Relaxed structures: ZrV2N

Hydrostatic pressure was applied to ZrV2N. The atoms and the lattice relaxed at each pressure.

ZrV2N (Cmmm), at 5 GPa, relaxed in r2SCAN (VASP):
{"group": "Cmmm", "cell": {"a": 4.543, "b": 7.975, "c": 2.881}, "sites": [["N", "2b", 0, 0.5, 0], ["V", "4j", 0, 0.3279, 0.5], ["Zr", "2a", 0, 0, 0]]}

ZrV2N (Cmmm), at 5 GPa, relaxed in PBEsol (VASP):
{"group": "Cmmm", "cell": {"a": 4.497, "b": 7.918, "c": 2.858}, "sites": [["N", "2b", 0, 0.5, 0], ["V", "4j", 0, 0.3282, 0.5], ["Zr", "2a", 0, 0, 0]]}

ZrV2N (Cmmm), at 10 GPa, relaxed in r2SCAN (VASP):
{"group": "Cmmm", "cell": {"a": 4.512, "b": 7.922, "c": 2.852}, "sites": [["N", "2b", 0, 0.5, 0], ["V", "4j", 0, 0.3267, 0.5], ["Zr", "2a", 0, 0, 0]]}

ZrV2N (Cmmm), at 10 GPa, relaxed in PBEsol (VASP):
{"group": "Cmmm", "cell": {"a": 4.468, "b": 7.861, "c": 2.831}, "sites": [["N", "2b", 0, 0.5, 0], ["V", "4j", 0, 0.3268, 0.5], ["Zr", "2a", 0, 0, 0]]}

ZrV2N (Cmmm), at 15 GPa, relaxed in r2SCAN (VASP):
{"group": "Cmmm", "cell": {"a": 4.483, "b": 7.873, "c": 2.827}, "sites": [["N", "2b", 0, 0.5, 0], ["V", "4j", 0, 0.3256, 0.5], ["Zr", "2a", 0, 0, 0]]}

ZrV2N (Cmmm), at 15 GPa, relaxed in PBEsol (VASP):
{"group": "Cmmm", "cell": {"a": 4.441, "b": 7.808, "c": 2.807}, "sites": [["N", "2b", 0, 0.5, 0], ["V", "4j", 0, 0.3257, 0.5], ["Zr", "2a", 0, 0, 0]]}
